Relaxed structures from a DFT study of the reaction O-H* + Mn(EtCp)2 → O-Mn(EtCp)* + EtCpH (first ligand exchange) on α-cristobalite SiO2(101) with 4.9 single silanols per nm²

They can include metastable forms and reference structures, such as a clean host or a free molecule. Learned potentials proposed many of the starting structures, and made any amorphous part.

A slab (C14H34MnO64Si32, net moment 1 μB), relaxed in r2SCAN+rVV10 with the first 40 atoms held:
145
Lattice="12.8567 0 0 -2.0524 12.6918 0 0 0 25" pbc="T T F"
H 7.08 2.814 6
H 3.353 5.987 6
H -0.375 9.16 6
H 8.755 12.333 6
H 1.73 0.184 6.474
H 10.859 3.357 6.474
H 7.132 6.53 6.474
H 3.405 9.703 6.474
O 5.86 1.102 7.332
O 2.133 4.275 7.332
O 11.262 7.448 7.332
O 7.535 10.621 7.332
Si 6.589 2.542 7.355
Si 2.862 5.715 7.355
Si -0.866 8.888 7.355
Si 8.264 12.061 7.355
Si 2.254 0.295 7.843
O 9.267 0.518 7.774
Si 11.383 3.467 7.843
O 5.539 3.691 7.774
Si 7.656 6.64 7.843
O 1.812 6.864 7.774
Si 3.929 9.813 7.843
O 10.941 10.037 7.774
O 0 2.816 7.898
O 9.129 5.989 7.898
O 5.402 9.162 7.898
O 1.675 12.335 7.898
Si 5.232 0.017 8.345
O 2.383 1.84 8.29
Si 1.505 3.19 8.345
O 11.512 5.013 8.29
Si 10.634 6.363 8.345
O 7.785 8.186 8.29
Si 6.907 9.536 8.345
O 4.058 11.358 8.29
O 7.806 2.577 8.414
O 4.078 5.75 8.414
O 0.351 8.923 8.414
O 9.481 12.096 8.414
Si 10.774 11.237 8.849
Si 9.108 1.72 8.852
O 10.408 2.678 8.863
Si 5.378 4.893 8.854
O 6.681 5.847 8.863
Si 1.65 8.066 8.856
O 2.953 9.02 8.864
O -0.774 12.187 8.866
O 5.254 0.623 9.843
O 1.523 3.823 9.827
O 10.668 7.01 9.82
O 6.937 10.175 9.822
O 10.516 10.67 10.338
O 8.943 1.152 10.355
O 5.189 4.329 10.358
O 1.455 7.513 10.363
O 0.097 2.123 11.244
O 9.195 5.339 11.203
O 5.468 8.52 11.234
Si 4.603 0.389 11.299
Si 0.861 3.553 11.268
Si 9.989 6.752 11.253
Si 6.265 9.931 11.262
O 1.716 11.692 11.295
O 3.615 1.625 11.631
O -0.17 4.747 11.613
O 8.967 7.952 11.59
O 5.258 11.148 11.585
Si 9.409 1.376 11.891
Si 5.667 4.547 11.891
Si 1.917 7.7 11.906
Si 11.035 10.829 11.86
O -0.356 10.177 11.985
O 7.138 3.93 12.134
O 3.397 7.102 12.132
O 10.874 0.757 12.169
O 9.526 2.945 12.259
O 5.78 6.112 12.27
O 2.011 9.256 12.338
O -1.667 12.387 12.279
O 5.756 0.364 12.433
Si 12.434 1.091 12.389
O 2.022 3.571 12.39
Si 8.685 4.317 12.358
O 11.143 6.75 12.386
Si 4.941 7.488 12.375
O 7.424 9.937 12.388
Si 1.148 10.619 12.377
Si -0.397 5.883 12.749
Si 8.732 9.062 12.749
O 8.336 0.619 12.828
Si 3.366 2.755 12.768
O 4.622 3.769 12.849
O 0.877 6.874 12.832
O 10.008 10.054 12.84
Si 5.068 12.243 12.767
O 8.901 5.039 13.807
O 5.134 8.186 13.836
O -0.17 1.77 13.851
O 1.265 11.231 13.876
H 1.057 12.163 14.004
H 0.732 1.731 14.196
O 3.018 2.043 14.186
H 9.785 4.943 14.189
O -0.753 5.173 14.171
H 6.042 8.227 14.167
O 8.384 8.321 14.155
H 4.723 10.595 14.231
O 5 11.518 14.211
H -0.362 4.31 14.347
H 8.694 7.414 14.262
H 6.656 1.828 14.645
H 3.736 1.859 14.817
H 10.378 2.391 14.917
H 8.737 2.833 15.424
H 9.119 0.331 15.465
C 5.983 1.855 15.489
H 3.033 12.482 15.526
C 9.68 2.393 15.755
C 5.121 0.79 15.935
H 1.99 0.081 16.111
C 9.465 0.978 16.276
C 5.737 2.984 16.336
H 6.21 3.952 16.259
H 10.096 3.044 16.529
H 10.429 0.566 16.602
C 4.352 1.266 17.043
H 1.614 1.577 16.974
C 1.946 0.544 17.099
H 5.665 11.498 17.218
C 4.735 2.61 17.276
C 8.494 0.889 17.412
Mn 6.47 1.357 17.406
H 1.194 0.011 17.681
C 3.313 0.49 17.788
C 5.703 12.416 17.787
H 1.58 12.14 17.879
H 4.361 3.227 18.081
C 8.209 1.893 18.4
H 8.615 2.892 18.428
H 3.229 0.887 18.803
C 4.984 12.689 18.975
C 7.311 1.331 19.356
H 4.3 12.017 19.472
H 6.881 1.847 20.202

A slab (C14H34MnO64Si32, net moment 1 μB), relaxed in r2SCAN+rVV10 with the first 40 atoms held:
145
Lattice="12.8567 0 0 -2.0524 12.6918 0 0 0 25" pbc="T T F"
H 7.08 2.814 6
H 3.353 5.987 6
H -0.375 9.16 6
H 8.755 12.333 6
H 1.73 0.184 6.474
H 10.859 3.357 6.474
H 7.132 6.53 6.474
H 3.405 9.703 6.474
O 5.86 1.102 7.332
O 2.133 4.275 7.332
O 11.262 7.448 7.332
O 7.535 10.621 7.332
Si 6.589 2.542 7.355
Si 2.862 5.715 7.355
Si -0.866 8.888 7.355
Si 8.264 12.061 7.355
Si 2.254 0.295 7.843
O 9.267 0.518 7.774
Si 11.383 3.467 7.843
O 5.539 3.691 7.774
Si 7.656 6.64 7.843
O 1.812 6.864 7.774
Si 3.929 9.813 7.843
O 10.941 10.037 7.774
O 0 2.816 7.898
O 9.129 5.989 7.898
O 5.402 9.162 7.898
O 1.675 12.335 7.898
Si 5.232 0.017 8.345
O 2.383 1.84 8.29
Si 1.505 3.19 8.345
O 11.512 5.013 8.29
Si 10.634 6.363 8.345
O 7.785 8.186 8.29
Si 6.907 9.536 8.345
O 4.058 11.358 8.29
O 7.806 2.577 8.414
O 4.078 5.75 8.414
O 0.351 8.923 8.414
O 9.481 12.096 8.414
Si 10.775 11.237 8.849
Si 9.11 1.72 8.854
O 10.408 2.679 8.862
Si 5.378 4.894 8.854
O 6.681 5.847 8.863
Si 1.65 8.065 8.852
O 2.952 9.021 8.864
O -0.774 12.187 8.866
O 1.518 3.845 9.813
O 10.672 7.012 9.819
O 6.955 10.177 9.819
O 5.218 0.616 9.852
O 1.455 7.489 10.349
O 10.528 10.655 10.334
O 8.956 1.159 10.362
O 5.192 4.336 10.359
O 0.131 2.135 11.245
O 9.201 5.346 11.205
O 5.454 8.539 11.216
Si 4.607 0.417 11.337
Si 0.865 3.579 11.257
Si 9.992 6.758 11.252
Si 6.269 9.939 11.251
O 1.718 11.719 11.374
O -0.187 4.758 11.599
O 8.969 7.959 11.584
O 5.275 11.169 11.558
O 3.636 1.657 11.699
Si 9.431 1.384 11.897
Si 5.675 4.568 11.89
Si 1.925 7.682 11.886
Si 11.037 10.829 11.858
O -0.359 10.163 12.011
O 7.141 3.94 12.132
O 3.407 7.09 12.118
O 10.902 0.786 12.176
O 9.527 2.954 12.269
O 5.808 6.138 12.251
O 2.019 9.243 12.296
O -1.661 12.386 12.252
O 5.798 0.393 12.43
Si 12.468 1.102 12.39
O 2.038 3.649 12.359
Si 8.687 4.326 12.36
O 11.144 6.763 12.389
Si 4.945 7.498 12.356
O 7.417 9.932 12.39
Si 1.149 10.602 12.39
Si -0.398 5.888 12.742
Si 8.732 9.063 12.746
O 8.372 0.609 12.837
Si 3.357 2.822 12.797
O 0.883 6.874 12.826
O 10.002 10.062 12.84
Si 5.093 12.247 12.756
O 4.627 3.821 12.863
O 8.9 5.054 13.807
O 5.135 8.207 13.815
O -0.11 1.765 13.851
O 1.262 11.252 13.877
H 0.811 1.764 14.157
O 2.928 2.227 14.239
H 9.775 4.94 14.203
O -0.746 5.184 14.169
H 8.686 7.4 14.241
H 6.038 8.21 14.163
O 8.393 8.315 14.152
H 4.839 10.527 14.151
O 5.001 11.477 14.177
H -0.323 4.341 14.367
H 6.648 2.01 14.521
H 1.011 10.707 14.626
H 3.606 1.833 14.815
H 10.51 2.516 14.945
H 3.051 12.614 15.218
H 9.385 0.358 15.377
C 6.008 1.955 15.39
H 8.826 2.822 15.414
C 5.157 0.867 15.737
C 9.788 2.441 15.76
H 2.061 0.173 15.954
C 9.659 0.996 16.223
C 5.847 2.968 16.381
H 6.327 3.935 16.38
H 10.638 0.64 16.568
H 10.131 3.09 16.569
C 4.468 1.185 16.942
H 5.866 11.445 16.88
C 2.055 0.475 17.004
H 1.721 1.514 17.047
C 8.661 0.792 17.319
Mn 6.569 1.264 17.293
C 4.894 2.487 17.341
C 5.862 12.3 17.54
H -0.728 12.552 17.532
C 3.45 0.325 17.621
H 1.713 11.971 17.564
H 4.536 3.02 18.21
C 8.297 1.716 18.345
H 8.697 2.712 18.468
H 3.414 0.582 18.683
C 5.043 12.469 18.684
H 4.36 11.737 19.091
C 7.329 1.088 19.196
H 6.883 1.515 20.082

A slab (C14H34MnO64Si32, net moment 1 μB), relaxed in r2SCAN+rVV10 with the first 40 atoms held:
145
Lattice="12.8567 0 0 -2.0524 12.6918 0 0 0 25" pbc="T T F"
H 7.08 2.814 6
H 3.353 5.987 6
H -0.375 9.16 6
H 8.755 12.333 6
H 1.73 0.184 6.474
H 10.859 3.357 6.474
H 7.132 6.53 6.474
H 3.405 9.703 6.474
O 5.86 1.102 7.332
O 2.133 4.275 7.332
O 11.262 7.448 7.332
O 7.535 10.621 7.332
Si 6.589 2.542 7.355
Si 2.862 5.715 7.355
Si -0.866 8.888 7.355
Si 8.264 12.061 7.355
Si 2.254 0.295 7.843
O 9.267 0.518 7.774
Si 11.383 3.467 7.843
O 5.539 3.691 7.774
Si 7.656 6.64 7.843
O 1.812 6.864 7.774
Si 3.929 9.813 7.843
O 10.941 10.037 7.774
O 0 2.816 7.898
O 9.129 5.989 7.898
O 5.402 9.162 7.898
O 1.675 12.335 7.898
Si 5.232 0.017 8.345
O 2.383 1.84 8.29
Si 1.505 3.19 8.345
O 11.512 5.013 8.29
Si 10.634 6.363 8.345
O 7.785 8.186 8.29
Si 6.907 9.536 8.345
O 4.058 11.358 8.29
O 7.806 2.577 8.414
O 4.078 5.75 8.414
O 0.351 8.923 8.414
O 9.481 12.096 8.414
Si 9.103 1.721 8.849
Si 5.376 4.895 8.838
O 10.409 2.672 8.865
O 6.683 5.844 8.865
Si 1.651 8.067 8.854
O 2.954 9.021 8.863
Si 10.776 11.238 8.856
O -0.773 12.188 8.865
O 5.265 0.63 9.837
O 1.554 3.786 9.846
O 10.684 6.973 9.838
O 6.939 10.176 9.824
O 8.878 1.166 10.347
O 5.145 4.313 10.32
O 1.468 7.507 10.359
O 10.546 10.683 10.356
O 5.529 8.478 11.232
Si 4.621 0.375 11.291
O 0.101 2.112 11.273
Si 0.914 3.511 11.299
O 9.261 5.292 11.271
Si 10.051 6.703 11.293
Si 6.296 9.902 11.274
O 1.748 11.671 11.272
O 3.622 1.594 11.639
O -0.099 4.727 11.632
O 9.024 7.9 11.631
O 5.262 11.086 11.632
Si 5.688 4.511 11.824
Si 9.399 1.327 11.869
Si 1.972 7.698 11.888
Si 11.057 10.837 11.887
O 10.863 0.674 12.015
O 7.147 3.83 11.963
O -0.325 10.201 12.02
O 3.446 7.075 12.089
O 5.846 6.066 12.224
O 9.517 2.878 12.326
O 2.062 9.253 12.316
O -1.687 12.384 12.345
O 5.783 0.355 12.416
Si 12.385 1.075 12.387
Si 8.66 4.251 12.352
O 11.215 6.695 12.418
Si 4.994 7.434 12.356
O 7.468 9.9 12.387
Si 1.196 10.615 12.376
O 2.046 3.481 12.454
O 8.368 0.546 12.835
Si 3.429 2.713 12.796
O 4.65 3.773 12.808
Si -0.297 5.859 12.765
O 0.943 6.892 12.841
Si 8.775 9.029 12.765
Si 5.071 12.212 12.783
O 10.044 10.025 12.855
O 8.748 5.01 13.789
O 5.16 8.082 13.837
O 12.519 1.697 13.873
O 1.382 11.216 13.871
H 6.705 2.432 14.004
H -0.315 2.65 14.019
H 6.062 8.235 14.147
H 1.116 12.125 14.052
O 3.336 1.995 14.248
O -0.45 5.026 14.156
H 8.687 7.363 14.238
O 8.438 8.294 14.18
H 4.409 10.766 14.343
O 4.97 11.542 14.255
H 8.513 4.493 14.583
H 4.112 2.1 14.815
H 10.244 2.835 14.798
H 9.747 0.214 15.004
C 6.5 2.601 15.049
H -0.405 5.483 14.997
H 6.392 4.841 15.229
C 6.368 3.869 15.703
H 6.37 0.527 15.842
C 9.943 2.807 15.835
H 12.055 0.227 15.998
C 6.267 1.588 16.022
C 9.887 0.225 16.087
H 9.285 11.304 16.054
H 9.796 4.974 16.395
C 9.202 12.323 16.437
H 7.041 12.291 16.506
C 9.743 1.626 16.59
Mn 7.934 2.824 16.559
C 9.684 3.935 16.673
C 6.074 3.608 17.081
C 6.005 2.199 17.275
H 9.351 12.294 17.519
H 3.396 12.171 17.831
C 9.343 2.015 17.898
H 5.918 4.35 17.851
C 9.31 3.439 17.963
H 5.049 12.55 18.313
C 6.051 0.019 18.564
C 5.712 1.504 18.568
H 9.102 1.337 18.705
H 4.647 1.632 18.795
H 9.071 4.031 18.833
H 6.251 2.013 19.373
H 3.809 12.267 19.541

A slab (C14H34MnO64Si32, net moment 5 μB), relaxed in r2SCAN+rVV10 with the first 40 atoms held:
145
Lattice="12.8567 0 0 -2.0524 12.6918 0 0 0 25" pbc="T T F"
H 7.08 2.814 6
H 3.353 5.987 6
H -0.375 9.16 6
H 8.755 12.333 6
H 1.73 0.184 6.474
H 10.859 3.357 6.474
H 7.132 6.53 6.474
H 3.405 9.703 6.474
O 5.86 1.102 7.332
O 2.133 4.275 7.332
O 11.262 7.448 7.332
O 7.535 10.621 7.332
Si 6.589 2.542 7.355
Si 2.862 5.715 7.355
Si -0.866 8.888 7.355
Si 8.264 12.061 7.355
Si 2.254 0.294 7.843
O 9.266 0.518 7.774
Si 11.383 3.467 7.843
O 5.539 3.691 7.774
Si 7.656 6.64 7.843
O 1.812 6.864 7.774
Si 3.929 9.813 7.843
O 10.942 10.037 7.774
O 0 2.816 7.898
O 9.129 5.989 7.898
O 5.402 9.162 7.898
O 1.675 12.335 7.898
Si 5.232 0.017 8.345
O 2.383 1.84 8.29
Si 1.505 3.19 8.345
O 11.512 5.013 8.29
Si 10.634 6.363 8.345
O 7.785 8.186 8.29
Si 6.907 9.536 8.345
O 4.058 11.358 8.29
O 7.806 2.577 8.414
O 4.078 5.75 8.414
O 0.351 8.923 8.414
O 9.48 12.096 8.414
Si 10.775 11.237 8.848
Si 9.109 1.721 8.851
O 10.408 2.678 8.864
Si 5.379 4.893 8.855
O 6.68 5.849 8.863
Si 1.65 8.065 8.853
O 2.952 9.021 8.864
O -0.774 12.187 8.867
O 5.217 0.626 9.847
O 1.531 3.838 9.818
O 10.664 7.006 9.822
O 6.949 10.178 9.821
O 10.522 10.657 10.332
O 8.943 1.148 10.352
O 5.206 4.33 10.36
O 1.46 7.488 10.351
O 0.151 2.113 11.231
O 9.226 5.316 11.224
O 5.482 8.503 11.208
Si 4.599 0.403 11.325
Si 0.882 3.559 11.264
Si 10.001 6.737 11.262
Si 6.279 9.91 11.256
O 1.739 11.69 11.341
O -0.173 4.735 11.608
O 8.968 7.927 11.609
O 5.261 11.114 11.598
O 3.62 1.624 11.714
Si 9.447 1.356 11.878
Si 5.692 4.544 11.893
Si 1.937 7.671 11.888
Si 11.05 10.816 11.851
O -0.346 10.145 11.977
O 10.919 0.749 12.12
O 7.16 3.92 12.137
O 3.422 7.082 12.112
O 9.544 2.916 12.274
O 5.818 6.112 12.268
O 2.028 9.229 12.308
O -1.643 12.369 12.262
O 5.805 0.392 12.407
Si 12.476 1.082 12.372
O 2.045 3.617 12.378
Si 8.708 4.292 12.376
O 11.164 6.752 12.387
Si 4.963 7.476 12.357
O 7.43 9.92 12.392
Si 1.158 10.589 12.373
Si -0.382 5.872 12.744
Si 5.089 12.246 12.737
O 8.398 0.563 12.819
Si 3.368 2.793 12.818
O 0.903 6.852 12.826
Si 8.745 9.05 12.755
O 10.022 10.038 12.83
O 4.643 3.787 12.854
O -0.138 1.764 13.831
O 8.935 4.989 13.833
O 5.17 8.2 13.807
O 1.252 11.28 13.836
H 0.765 1.729 14.178
H 9.837 4.937 14.178
O -0.744 5.175 14.171
H 6.052 8.107 14.191
O 8.396 8.337 14.176
H 5.058 10.559 14.232
O 4.94 11.518 14.195
H 6.45 2.007 14.326
O 2.979 2.211 14.274
H 8.753 7.456 14.335
H -0.313 4.341 14.382
H 8.305 11.716 14.478
H 1.05 10.776 14.627
H 3.68 1.837 14.841
H 4.695 0.067 15.058
H 10.715 11.789 15.138
H 10.743 0.521 15.302
C 6.179 1.734 15.336
C 8.588 12.133 15.451
C 5.198 0.757 15.723
H 6.758 9.862 15.841
C 9.942 11.557 15.875
H 9.882 10.471 15.978
Mn 5.233 12.646 16.251
C 6.606 2.39 16.515
C 6.71 10.692 16.533
C 7.511 11.858 16.455
H 0.693 12.048 16.455
H 7.334 3.188 16.558
H 2.036 10.911 16.703
H 10.25 11.97 16.838
C 5.049 0.82 17.137
C 1.341 11.589 17.208
C 5.919 1.828 17.607
C 7.163 12.679 17.564
C 5.864 10.793 17.666
H 9.658 0.945 17.8
H 0.713 10.993 17.871
H 5.145 10.056 17.994
C 2.102 12.656 17.985
C 6.153 12.02 18.313
H 3.436 0.606 18.507
H 6.06 2.094 18.646
H 2.693 12.176 18.773
H 5.681 12.393 19.209

A slab (H16O64Si32), relaxed in r2SCAN+rVV10 with the first 40 atoms held:
112
Lattice="12.8567 0 0 -2.0524 12.6918 0 0 0 25" pbc="T T F"
H 7.08 2.814 6
H 3.353 5.987 6
H -0.375 9.16 6
H 8.755 12.333 6
H 1.73 0.184 6.474
H 10.859 3.357 6.474
H 7.132 6.53 6.474
H 3.405 9.703 6.474
O 5.86 1.102 7.332
O 2.133 4.275 7.332
O 11.262 7.448 7.332
O 7.535 10.621 7.332
Si 6.589 2.542 7.355
Si 2.862 5.715 7.355
Si -0.866 8.888 7.355
Si 8.264 12.061 7.355
Si 2.254 0.294 7.843
O 9.266 0.518 7.774
Si 11.383 3.467 7.843
O 5.539 3.691 7.774
Si 7.656 6.64 7.843
O 1.812 6.864 7.774
Si 3.929 9.813 7.843
O 10.942 10.037 7.774
O 0 2.816 7.898
O 9.129 5.989 7.898
O 5.402 9.162 7.898
O 1.675 12.335 7.898
Si 5.232 0.017 8.345
O 2.383 1.84 8.29
Si 1.505 3.19 8.345
O 11.512 5.013 8.29
Si 10.634 6.363 8.345
O 7.785 8.186 8.29
Si 6.907 9.536 8.345
O 4.058 11.358 8.29
O 7.806 2.577 8.414
O 4.078 5.75 8.414
O 0.351 8.923 8.414
O 9.48 12.096 8.414
Si 10.777 11.239 8.846
Si 9.108 1.72 8.85
O 10.408 2.676 8.863
Si 5.377 4.893 8.857
O 6.68 5.847 8.864
Si 1.647 8.065 8.852
O 2.953 9.017 8.866
O -0.773 12.189 8.865
O 5.272 0.62 9.843
O 1.548 3.839 9.819
O 10.644 7.007 9.824
O 6.941 10.156 9.833
O 8.938 1.137 10.347
O 10.549 10.663 10.334
O 5.182 4.334 10.361
O 1.415 7.509 10.351
O 0.136 2.13 11.208
Si 4.639 0.366 11.302
Si 0.893 3.561 11.261
O 9.216 5.347 11.263
Si 10.001 6.762 11.282
O 5.483 8.509 11.279
Si 6.297 9.91 11.286
O 1.791 11.646 11.293
O 3.623 1.574 11.637
O -0.148 4.74 11.613
O 8.992 7.967 11.648
O 5.284 11.128 11.613
Si 11.084 10.85 11.846
Si 9.448 1.364 11.868
Si 5.675 4.519 11.896
Si 1.931 7.653 11.878
O 3.408 7.028 12.011
O -0.313 10.175 11.989
O 10.919 0.744 12.107
O 7.149 3.897 12.095
O 9.55 2.928 12.236
O -1.605 12.41 12.234
Si 12.471 1.097 12.349
O 5.777 6.076 12.318
O 2.048 9.204 12.341
O 5.796 0.361 12.434
O 2.056 3.572 12.384
Si 8.688 4.289 12.376
O 11.188 6.76 12.38
Si 4.927 7.445 12.374
O 7.452 9.919 12.414
Si 1.203 10.582 12.358
O 8.408 0.585 12.833
Si 3.374 2.715 12.76
O 4.642 3.711 12.847
Si -0.375 5.87 12.754
O 0.914 6.846 12.842
Si 8.797 9.096 12.8
O 10.053 10.114 12.84
Si 5.109 12.25 12.766
O -0.162 1.782 13.812
O 1.33 11.324 13.807
O 8.832 4.922 13.862
O 5.101 8.056 13.868
H 4.916 8.989 14.017
H 0.747 1.765 14.144
O 3.012 2.003 14.182
H 9.725 5.079 14.192
O -0.726 5.157 14.173
O 4.964 11.489 14.2
H -0.426 4.25 14.298
O 8.689 8.46 14.279
H 3.424 1.149 14.352
H 8.035 7.77 14.425
H 1.247 10.782 14.594
H 5.631 11.688 14.86

A slab (C7H24MnO64Si32, net moment 3 μB), relaxed in r2SCAN+rVV10 with the first 40 atoms held:
128
Lattice="12.8567 0 0 -2.0524 12.6918 0 0 0 25" pbc="T T F"
H 7.08 2.814 6
H 3.353 5.987 6
H -0.375 9.16 6
H 8.755 12.333 6
H 1.73 0.184 6.474
H 10.859 3.357 6.474
H 7.132 6.53 6.474
H 3.405 9.703 6.474
O 5.86 1.102 7.332
O 2.133 4.275 7.332
O 11.262 7.448 7.332
O 7.535 10.621 7.332
Si 6.589 2.542 7.355
Si 2.862 5.715 7.355
Si -0.866 8.888 7.355
Si 8.264 12.061 7.355
Si 2.254 0.295 7.843
O 9.267 0.518 7.774
Si 11.383 3.467 7.843
O 5.539 3.691 7.774
Si 7.656 6.64 7.843
O 1.812 6.864 7.774
Si 3.929 9.813 7.843
O 10.941 10.037 7.774
O 0 2.816 7.898
O 9.129 5.989 7.898
O 5.402 9.162 7.898
O 1.675 12.335 7.898
Si 5.232 0.017 8.345
O 2.383 1.84 8.29
Si 1.505 3.19 8.345
O 11.512 5.013 8.29
Si 10.634 6.363 8.345
O 7.785 8.186 8.29
Si 6.907 9.536 8.345
O 4.058 11.358 8.29
O 7.806 2.577 8.414
O 4.078 5.75 8.414
O 0.351 8.923 8.414
O 9.481 12.096 8.414
Si 9.105 1.72 8.853
O 10.406 2.675 8.864
Si 5.377 4.891 8.855
O 6.68 5.847 8.864
Si 1.651 8.066 8.856
O 2.955 9.019 8.861
Si 10.78 11.238 8.852
O -0.778 12.196 8.862
O 5.274 0.687 9.806
O 1.513 3.82 9.832
O 10.645 7 9.826
O 6.918 10.171 9.829
O 10.577 10.662 10.347
O 8.918 1.148 10.357
O 5.181 4.32 10.355
O 1.471 7.501 10.36
O 1.696 11.71 11.115
Si 4.533 0.426 11.21
O 9.158 5.364 11.247
O 0 2.217 11.267
Si 0.834 3.607 11.276
Si 9.957 6.774 11.262
O 5.452 8.521 11.263
Si 6.241 9.933 11.267
O 3.53 1.65 11.518
O -0.142 4.853 11.601
O 8.947 7.994 11.584
O 5.221 11.148 11.592
Si 9.367 1.373 11.897
Si 5.619 4.525 11.902
Si 1.908 7.773 11.9
Si 11.058 10.891 11.879
O -0.33 10.295 12.129
O 10.827 0.766 12.191
O 7.099 3.94 12.169
O 3.368 7.154 12.206
O 2.028 9.341 12.231
O -1.703 12.464 12.23
O 9.468 2.939 12.267
O 5.716 6.092 12.282
O 5.694 0.452 12.351
Si 12.381 1.146 12.396
O 1.984 3.589 12.416
Si 8.645 4.323 12.388
O 11.106 6.795 12.4
Si 4.925 7.491 12.411
O 7.395 9.973 12.402
Si 1.217 10.744 12.354
Si 3.308 2.706 12.729
Si -0.402 5.968 12.749
Si 8.728 9.113 12.737
Si 4.963 12.304 12.685
O 8.292 0.583 12.83
O 4.569 3.719 12.833
O 0.837 7.002 12.845
O 9.995 10.111 12.827
O 1.531 11.551 13.692
O 8.89 5.006 13.849
O -0.217 1.791 13.87
O 5.211 8.169 13.868
H 3.288 0.956 14.121
O 3 1.886 14.098
O 4.613 11.549 14.132
H 0.697 1.739 14.186
H 9.798 4.963 14.179
O -0.74 5.245 14.169
H 6.128 8.108 14.172
O 8.388 8.385 14.157
H 8.774 7.517 14.316
H 5.176 10.788 14.333
H -0.307 4.407 14.361
H 0.013 9.219 14.884
Mn 2.765 11.039 15.028
H -0.616 11.655 15.139
H 10.883 10.572 15.464
H 2.51 8.23 15.626
C -0.991 10.886 15.818
C -0.034 9.701 15.867
C 2.508 9.209 16.081
C 1.358 10.036 16.307
H -0.431 8.939 16.549
H 4.649 9.562 16.613
C 3.624 9.904 16.627
H -1.121 11.335 16.805
C 1.772 11.189 17.057
C 3.157 11.122 17.232
H 1.139 12.011 17.351
H 3.773 11.869 17.71

A slab (C7H24MnO64Si32, net moment 5 μB), relaxed in r2SCAN+rVV10 with the first 40 atoms held:
128
Lattice="12.8567 0 0 -2.0524 12.6918 0 0 0 25" pbc="T T F"
H 7.08 2.814 6
H 3.353 5.987 6
H -0.375 9.16 6
H 8.755 12.333 6
H 1.73 0.184 6.474
H 10.859 3.357 6.474
H 7.132 6.53 6.474
H 3.405 9.703 6.474
O 5.86 1.102 7.332
O 2.133 4.275 7.332
O 11.262 7.448 7.332
O 7.535 10.621 7.332
Si 6.589 2.542 7.355
Si 2.862 5.715 7.355
Si -0.866 8.888 7.355
Si 8.264 12.061 7.355
Si 2.254 0.295 7.843
O 9.267 0.518 7.774
Si 11.383 3.467 7.843
O 5.539 3.691 7.774
Si 7.656 6.64 7.843
O 1.812 6.864 7.774
Si 3.929 9.813 7.843
O 10.941 10.037 7.774
O 0 2.816 7.898
O 9.129 5.989 7.898
O 5.402 9.162 7.898
O 1.675 12.335 7.898
Si 5.232 0.017 8.345
O 2.383 1.84 8.29
Si 1.505 3.19 8.345
O 11.512 5.013 8.29
Si 10.634 6.363 8.345
O 7.785 8.186 8.29
Si 6.907 9.536 8.345
O 4.058 11.358 8.29
O 7.806 2.577 8.414
O 4.078 5.75 8.414
O 0.351 8.923 8.414
O 9.481 12.096 8.414
Si 9.106 1.721 8.849
O 10.407 2.677 8.864
Si 5.376 4.889 8.855
O 6.679 5.846 8.864
Si 1.651 8.068 8.859
O 2.957 9.018 8.861
Si 10.778 11.238 8.851
O -0.776 12.192 8.863
O 5.289 0.663 9.816
O 1.52 3.822 9.83
O 10.651 7.002 9.825
O 6.91 10.164 9.834
O 5.18 4.299 10.347
O 10.547 10.664 10.341
O 8.925 1.147 10.35
O 1.468 7.534 10.375
O 1.726 11.668 11.133
Si 4.558 0.389 11.222
O 9.164 5.355 11.232
O 0.038 2.184 11.254
Si 0.853 3.585 11.276
Si 9.966 6.762 11.26
O 5.467 8.506 11.279
Si 6.248 9.923 11.281
O 3.543 1.608 11.516
O -0.138 4.814 11.615
O 8.954 7.977 11.591
O 5.235 11.136 11.626
Si 9.391 1.375 11.883
Si 5.628 4.494 11.893
Si 1.91 7.767 11.921
Si 11.049 10.87 11.867
O 7.114 3.915 12.148
O -0.341 10.249 12.06
O 10.849 0.756 12.167
O 3.373 7.145 12.199
O -1.687 12.437 12.242
O 9.501 2.941 12.253
O 5.717 6.06 12.265
O 2.017 9.324 12.329
O 5.701 0.41 12.378
Si 12.402 1.125 12.387
O 2.01 3.566 12.408
Si 8.657 4.312 12.373
O 11.118 6.771 12.396
Si 4.935 7.463 12.411
O 7.41 9.96 12.408
Si 1.181 10.727 12.362
Si 3.325 2.668 12.723
Si 8.737 9.094 12.745
Si 4.998 12.301 12.72
O 8.317 0.6 12.821
O 4.591 3.676 12.83
Si -0.398 5.938 12.753
O 0.848 6.962 12.846
O 10.003 10.092 12.831
O 1.404 11.537 13.717
O 8.89 5 13.834
O -0.209 1.783 13.857
O 5.208 8.102 13.882
H 3.189 0.873 14.033
O 3.02 1.832 14.085
H 0.7 1.729 14.186
H 9.794 4.952 14.173
O -0.745 5.224 14.177
H 6.128 8.087 14.178
O 8.4 8.366 14.165
O 4.697 11.622 14.2
H 8.77 7.489 14.314
H -0.321 4.383 14.373
H 5.379 11.04 14.555
H 0.051 8.472 14.909
Mn 2.645 10.955 15.086
H 2.685 7.901 15.333
H -0.807 10.819 15.287
H 10.807 9.599 15.583
C -0.025 8.897 15.916
C -1.092 9.986 15.935
C 2.569 8.77 15.967
C 1.335 9.359 16.35
H 4.682 9.261 16.494
H -0.343 8.067 16.559
C 3.631 9.5 16.567
H -1.243 10.378 16.942
C 1.64 10.478 17.165
C 3.056 10.57 17.303
H 0.925 11.157 17.605
H 3.59 11.295 17.9
